Relaxed structures: amorphous As15Ga6Se68.7Te10.3

A learned potential made each cell by melting and quenching, and set its density. DFT then relaxed only the atoms.

A cell of the glass (As12Ga4Se54Te8), relaxed in r2SCAN-D3:
78
Lattice="13.4119 0 0 0 13.4119 0 0 0 13.4119" pbc="T T T"
Se 6.931 7.824 0.037
Se 7.289 1.896 0.083
As 2.947 11.023 0.382
Se 10.52 8.047 0.716
Se 7.931 0.143 1.445
Se 0.198 0.936 1.59
Se 3.717 2.228 1.58
Se 4.937 10.714 1.722
Se 3.128 5.598 1.839
Se 13.062 10.897 2
Te 8.389 7.273 2.103
Se 2.658 7.891 2.085
Te 12.47 8.413 2.283
Se 2.382 0.438 2.386
Se 12.105 4.901 2.813
As 4.839 8.564 2.858
Se 12.078 0.85 3.328
Te 5.396 2.744 3.465
As 11.447 11.886 3.514
Se 7.501 10.81 3.716
Se 8.79 3.436 4.045
Se 5.404 0.249 4.079
Se 0.565 5.507 4.096
Te 10.19 5.489 4.451
Te 9.264 9.095 4.463
As 2.763 3.168 5.236
Se 5.751 5.592 5.154
Se 4.251 9.041 5.175
Ga 7.324 12.577 5.328
Se 12.64 11.439 5.569
Se 2.431 11.959 5.669
Se 9.455 0.015 5.755
Se 3.432 5.426 5.768
Se 0.598 4.095 5.98
As 6.123 7.794 6.065
Se 0.632 8.3 6.072
Ga 4.173 0.087 6.226
Ga 9.048 2.341 6.211
Se 11.879 7.776 6.595
Te 10.719 10.289 6.713
Se 3.402 2.083 7.259
Se 6 12.29 7.347
Se 12.302 1.185 7.375
Se 6.996 2.676 7.424
Se 10.981 3.11 7.451
As 3.073 10.676 7.597
Se 1.05 9.459 8.125
Se 5.326 7.127 8.24
As 7.301 0.757 8.806
Se 9.49 6.093 8.883
Se 11.514 13.039 8.914
Se 8.201 9.537 9.016
As 0.636 3.628 9.215
Se 2.591 12.329 9.329
Se 5.96 9.007 9.482
Se 12.975 5.641 9.82
Se 2.732 4.229 10.064
Se 11.463 9.073 10.054
Se 5.384 1.155 10.209
Se 9.186 2.322 10.292
As 9.365 7.913 10.417
Ga 8.67 4.646 10.606
As 4.687 12.277 10.571
Se 6.319 5.088 10.928
Te 13 0.082 11.077
Se 12.79 2.532 11.333
Te 1.605 6.25 11.288
Se 0.877 10.195 11.492
Se 9.233 12.346 11.625
Se 3.031 9.422 11.936
Se 12.769 8.378 11.981
Se 11.4 12.153 12.628
As 9.548 2.328 12.688
Se 3.821 13.014 12.693
Se 9.722 4.729 12.793
Se 4.014 5.321 13.1
As 6.469 5.415 13.262
Se 7.889 11.673 13.376

A cell of the glass (As11Ga5Se53Te8), relaxed in r2SCAN-D3:
77
Lattice="13.3491 0 0 0 13.3491 0 0 0 13.3491" pbc="T T T"
Se 0.119 1.816 0.298
Se 6.553 12.879 0.295
Se 12.797 11.112 0.389
Se 3.166 12.606 0.547
Se 9.396 1.982 0.66
Te 5.453 7.355 0.913
Te 9.688 5.631 0.96
Te 1.228 9.422 1.014
Se 6.238 9.803 1.125
Te 12.023 7.272 1.4
Se 6.591 3.18 1.531
Se 8.521 9.73 1.544
As 7.34 0.896 2.056
Se 4.326 2.953 2.218
Se 2.63 11.104 2.343
Se 0.922 1.825 2.524
Se 10.585 2.69 2.671
Se 2.163 6.038 2.784
As 12.863 13.321 3.097
Te 4.645 0.584 3.324
Se 3.742 7.388 3.808
Se 8.635 10.5 3.851
Se 5.57 5.822 3.984
Se 10.94 10.284 4.065
Se 10.892 0.972 4.197
As 0.277 5.762 4.355
Se 7.248 7.478 4.419
As 10.982 7.92 4.604
Se 5.232 11.244 4.605
Se 13.339 8.014 5.133
Te 0.996 12.408 5.078
Se 9.24 4.53 5.352
Se 5.615 1.719 5.457
Se 7.395 0.446 6.098
Se 1.617 2.917 6.308
As 8.116 6.369 6.44
Se 5.137 5.057 6.466
Se 1.129 5.244 6.522
Se 6.511 11.51 6.533
Se 9.947 7.952 6.763
Se 12.921 13.177 7.079
Te 4.035 7.049 7.401
Se 2.622 10.217 7.4
Te 10.562 4.189 7.538
As 12.308 10.998 7.798
Se 3.416 0.55 7.909
Ga 4.844 10.496 8.169
As 3.013 2.89 8.26
Se 6.041 8.427 8.309
Se 10.215 1.837 8.352
Se 10.111 11.731 8.413
Se 6.711 3.002 8.717
Se 0.489 7.466 9.351
Ga 1.806 9.473 9.506
Se 9.158 9.872 9.507
Se 7.154 5.129 9.565
Se 1.185 2.963 9.939
Se 7.518 13.161 9.951
As 8.419 2.005 10.052
Se 13.238 10.944 10.149
Ga 3.261 0.023 10.195
Se 4.738 11.376 10.499
Se 10.538 6.457 10.587
Se 0.76 13.168 10.571
Se 3.69 5.322 10.9
As 12.465 7.853 11.276
Se 3.377 9.607 11.299
As 5.938 4.908 11.635
Se 4.118 1.559 11.806
Se 9.351 10.255 11.835
As 2.528 3.404 11.898
Se 10.552 4.713 12.118
Se 6.728 7.124 12.059
Ga 8.383 12.451 12.106
Se 10.403 0.155 12.915
Se 0.13 6.371 12.894
Ga 0.902 12.954 13.113

A cell of the glass (As13Ga5Se56Te8), relaxed in r2SCAN-D3:
82
Lattice="13.6183 0 0 0 13.6183 0 0 0 13.6183" pbc="T T T"
Se 12.332 11.131 0.189
As 0.349 9.372 0.448
As 0.085 0.802 0.549
Se 2.538 1.19 0.543
Se 12.941 3.115 0.638
Se 5.967 1.779 0.717
As 10.022 5.163 0.748
As 2.598 3.528 0.962
Se 12.491 7.644 1.258
Se 8.737 9.59 1.285
Se 4.986 3.781 1.397
Se 9.182 3.026 1.75
Se 2.63 6.698 1.768
Ga 7.858 7.404 2.024
Se 5.393 11.571 2.252
Se 1.377 10.36 2.409
Ga 10.731 8.694 2.479
Ga 12.936 11.577 2.467
As 4.264 8.406 2.585
Se 13.073 0.331 2.815
Ga 7.654 11.111 2.863
Se 9.085 13.016 3.2
Se 9.766 6.625 3.304
Se 10.67 2.788 3.493
Se 6.031 7.142 3.537
Se 1.451 5.901 3.636
Se 2.815 0.101 3.661
Te 1.899 3.39 3.702
As 5.244 13.423 3.792
Se 11.64 10.258 4.127
Se 3.14 9.099 4.64
Se 7.313 3.329 4.859
Se 7.87 10.251 5.118
As 9.749 11.703 5.059
Se 9.534 3.769 5.34
Se 3.761 3.056 5.562
Se 13.267 1.827 5.801
Se 1.302 11.348 5.954
Se 4.963 12.422 5.992
As 2.73 13.341 6.069
Se 4.738 8.595 6.343
Se 11.832 0.026 6.393
Se 9.754 7.448 6.372
Se 11.946 6.777 6.609
Te 6.577 2.439 7.209
Te 3.153 4.977 7.176
Se 8.197 0.495 7.418
Te 13.223 11.948 7.706
Te 0.046 3.381 7.781
Se 5.433 5.887 7.801
Se 11.667 4.848 8.069
Se 1.596 7.818 8.247
As 9.672 9.007 8.332
Se 9.641 1.982 8.632
Se 7.308 8.717 8.663
Te 3.764 9.335 8.666
Se 6.51 10.909 9.015
Se 5.632 0.619 9.476
Te 1.994 0.241 9.615
Se 11.256 0.649 9.711
Se 5.874 4.689 9.834
Se 10.09 7.195 9.848
As 13.59 7.192 9.881
Se 3.869 1.395 10.858
Se 12.915 9.29 10.853
Se 9.713 10.706 11.01
As 7.554 0.657 11.094
Ga 7.299 10.736 11.326
Se 2.458 4.649 11.4
Se 4.607 5.77 11.427
Se 1.288 12.173 11.532
As 10.692 8.621 11.714
As 12.24 3.049 11.937
Se 10.931 0.967 12.002
Se 10.514 4.661 11.967
Se 1.084 6.445 11.958
Te 3.725 9.264 12.03
Se 7.075 2.617 12.382
Se 6.178 9.011 12.59
Se 3.185 11.738 12.739
Se 6.849 12.701 12.686
Se 7.981 6.098 13.61

A cell of the glass (As11Ga5Se53Te8), relaxed in r2SCAN-D3:
77
Lattice="13.3491 0 0 0 13.3491 0 0 0 13.3491" pbc="T T T"
Te 3.662 2.994 0.109
Se 9.441 2.919 0.243
Se 13.054 3.223 0.253
Se 1.206 13.125 0.316
Se 6.199 10.302 0.843
Ga 3 7.136 1.007
Se 6.606 5.95 1.154
Te 10.696 0.228 1.339
Se 12.505 6.492 1.272
As 5.246 12.468 1.293
As 8.325 11.066 1.749
Se 2.645 4.812 1.847
Se 7.505 13.313 1.772
Se 8.131 7.448 2.153
Se 11.701 11.494 2.556
Se 1.091 9.979 2.746
Se 11.023 5.161 2.834
Se 6.069 2.997 2.96
Se 2.501 8.11 3.129
Te 4.042 1.293 3.489
Se 11.528 1.565 3.471
Ga 4.297 4.635 3.621
Te 2.486 11.658 4.064
Se 6.413 10.297 4.213
Ga 7.079 7.905 4.253
Se 12.714 4.694 4.426
Se 11.427 8.247 4.428
As 11.987 12.833 4.528
Se 4.963 6.669 4.674
Te 7.87 3.255 4.841
Se 3.185 3.102 5.123
As 10.982 6.083 5.372
Se 9.824 13.114 5.71
Se 6.583 0.087 6.317
As 7.049 11.055 6.345
Se 8.046 7.466 6.392
Se 1.398 11.341 6.405
Se 1.253 9.027 6.559
As 12.172 9.051 6.584
Ga 6.129 6.063 6.764
Se 4.341 13.29 6.948
Se 0.422 2.975 7.004
Se 6.678 3.722 6.998
Se 9.377 11.19 7.013
Se 2.641 5.664 7.206
Se 12.176 6.862 7.624
Se 10.021 3.587 7.778
Se 5.494 9.974 7.835
As 2.415 3.524 8.324
Se 4.443 6.539 8.433
Se 12.105 3.105 8.718
As 4.708 0.109 9.32
Te 9.979 5.995 9.282
Se 12.322 12.979 9.329
Te 9.368 8.707 9.672
Se 5.675 11.19 9.774
Se 2.403 13.118 9.803
Se 12.01 10.709 9.899
Se 0.709 9.64 10.153
Te 8.731 0.619 10.332
Se 1.435 4.356 10.355
Se 7.801 5.639 10.848
Se 7.221 7.907 10.777
Se 11.975 0.778 11.339
Se 3.607 4.398 11.339
Se 8.256 11.702 11.421
Se 7.835 2.35 11.955
As 0.818 1.57 12.126
Ga 2.901 12.463 12.112
As 11.25 3.846 12.198
Se 5.023 0.209 12.491
Se 3.275 10.122 12.491
As 0.937 9.674 12.586
Se 1.198 7.268 12.746
Se 11.019 6.211 12.884
Se 9.849 11.13 13.091
Se 5.104 7.132 13.166

A cell of the glass (As12Ga4Se54Te8), relaxed in r2SCAN-D3:
78
Lattice="13.4119 0 0 0 13.4119 0 0 0 13.4119" pbc="T T T"
Se 7.648 6.595 0.26
As 10.07 12.018 0.36
Te 7.592 1.388 0.461
Se 3.406 9.397 0.584
Te 9.589 4.923 0.693
As 5.865 5.053 0.87
Se 11.319 7.976 1.272
Se 1.097 6.43 1.402
Se 2.536 3.052 1.539
Te 5.355 10.16 1.738
Se 1.228 13.062 1.703
Se 12.352 2.749 2.175
Se 8.421 3.205 2.155
As 0.1 8.491 2.168
Se 11.451 12.261 2.357
Se 5.032 12.632 2.352
Se 4.574 2.298 2.526
Se 5.174 6.307 2.784
As 1 1.727 2.925
As 11.359 6.316 3.015
Ga 2.794 6.349 3.068
Se 1.295 11.721 3.636
Se 8.7 10.043 3.659
Se 9.535 12.227 3.754
Se 9.166 6.585 4.069
Ga 3.514 12.414 4.225
Te 10.884 2.397 4.334
Se 12.773 7.841 4.426
Se 2.631 8.424 4.38
Se 4.9 9.091 4.454
Se 2.08 4.57 4.636
Se 6.864 1.692 4.891
As 4.588 2.704 4.939
Te 9.661 8.577 5.595
Se 3.178 0.929 5.653
Se 12.685 1.256 5.696
Se 4.734 10.991 5.762
Se 6.649 5.294 5.98
Se 7.708 3.251 6.513
As 2.092 5.811 6.657
Se 13.11 4.944 6.864
Se 7.537 8.708 7.096
Te 8.138 13.165 7.094
Se 0.947 12.546 7.419
Se 12.008 11.873 7.54
As 13.386 2.59 7.603
Se 9.745 5.756 7.588
Se 0.931 9.148 7.604
Ga 5.259 5.754 7.892
Se 4.622 8.093 7.937
Se 3.31 4.349 8.133
Se 5.843 0.16 8.151
Se 12.239 9.714 8.47
Se 11.242 2.76 8.665
Se 1.967 10.956 8.75
As 11.599 5.137 8.922
Ga 8.407 7.278 8.884
Se 9.113 12.101 9.299
Te 2.904 1.175 9.667
Se 6.714 5.78 9.905
Se 3.564 7.928 10.024
As 7.073 11.03 9.956
As 6.703 1.056 10.229
Se 9.672 8.392 10.565
Se 4.827 2.455 10.773
Te 1.099 5.184 10.878
Se 12.88 7.115 11.041
As 5.429 7.241 11.478
Se 0.863 9.024 11.546
Se 6.14 12.571 11.633
Se 1.743 0.283 11.733
Se 8.048 9.647 11.698
Se 13.194 1.573 11.824
Se 11.658 11.615 11.989
Se 4.173 5.568 12.605
Se 9.805 0.816 12.833
Se 0.236 3.65 12.813
Se 13.393 10.434 13.154

A cell of the glass (As11Ga5Se53Te8), relaxed in r2SCAN-D3:
77
Lattice="13.3491 0 0 0 13.3491 0 0 0 13.3491" pbc="T T T"
As 6.63 5.2 0.409
Se 9.74 5.729 0.605
As 9.778 10.82 0.592
As 0.437 5.1 0.667
Se 3.802 13.002 1.004
Te 0.209 11.859 1.224
Se 6.084 3.172 1.514
Se 11.166 12.626 1.551
Se 13.006 3.114 1.706
Se 7.698 13.114 1.713
Se 13.162 6.847 2.153
Se 6.403 6.925 2.164
Te 8.437 2.353 2.64
Se 9.357 9.655 2.64
Se 2.769 8.981 2.708
Se 3.032 5.052 2.94
Se 4.255 0.696 3.008
Te 7.252 11.058 3.083
Ga 11.809 3.826 3.652
Se 9.872 5.259 3.658
As 1.716 6.957 3.652
Se 10.894 1.591 4.096
Te 5.191 5.804 4.057
As 2.454 13.235 4.414
Se 1.531 2.059 4.883
Se 7.287 2.158 4.865
Se 2.864 9.787 4.91
Se 0.032 4.675 5.249
Te 12.56 11.785 5.295
Se 12.497 8.18 5.651
Se 5.676 12.016 5.723
Se 5.025 9.709 5.803
As 9.939 11.812 5.918
Ga 9.439 1.875 5.972
As 9.971 5.478 6.049
Se 7.776 6.624 6.367
Se 3.815 13.186 6.453
Se 0.427 1.288 6.846
As 12.302 6.123 6.804
Se 2.751 6.228 7.283
Se 9.988 3.644 7.477
Se 9.964 9.913 7.518
Se 9.612 0.105 7.556
Se 6.723 5.036 7.604
Se 0.22 11.409 7.577
Ga 12.46 9.346 7.74
Se 2.614 8.309 8.333
Se 0.83 2.943 8.414
Se 3.192 2.829 8.677
Se 6.459 8.742 8.77
Se 3.714 11.194 9.146
As 3.525 5.108 9.308
Se 9.65 10.82 9.677
Se 9.39 6.692 9.75
Se 12.335 8.298 9.848
As 7.188 5.824 9.958
Ga 1.228 7.658 10.224
Ga 8.401 8.849 10.218
As 4.812 9.311 10.351
Se 3.954 13.066 10.423
Se 1.517 5.299 10.591
Te 6.073 2.367 10.672
Se 8.161 3.806 10.851
Se 9.467 0.457 11.301
Se 11.833 3.294 11.3
Se 1.795 0.083 11.508
Se 7.26 0.579 12.085
Se 6.044 10.515 12.104
Te 11.616 5.654 12.41
Se 12.968 10.661 12.362
Te 1.975 8.727 12.529
Se 7.59 8.795 12.482
Se 4.298 7.518 12.588
Se 10.961 1.652 12.736
Se 4.286 5.206 12.892
Se 2.695 1.412 13.128
Se 11.413 9.171 13.304
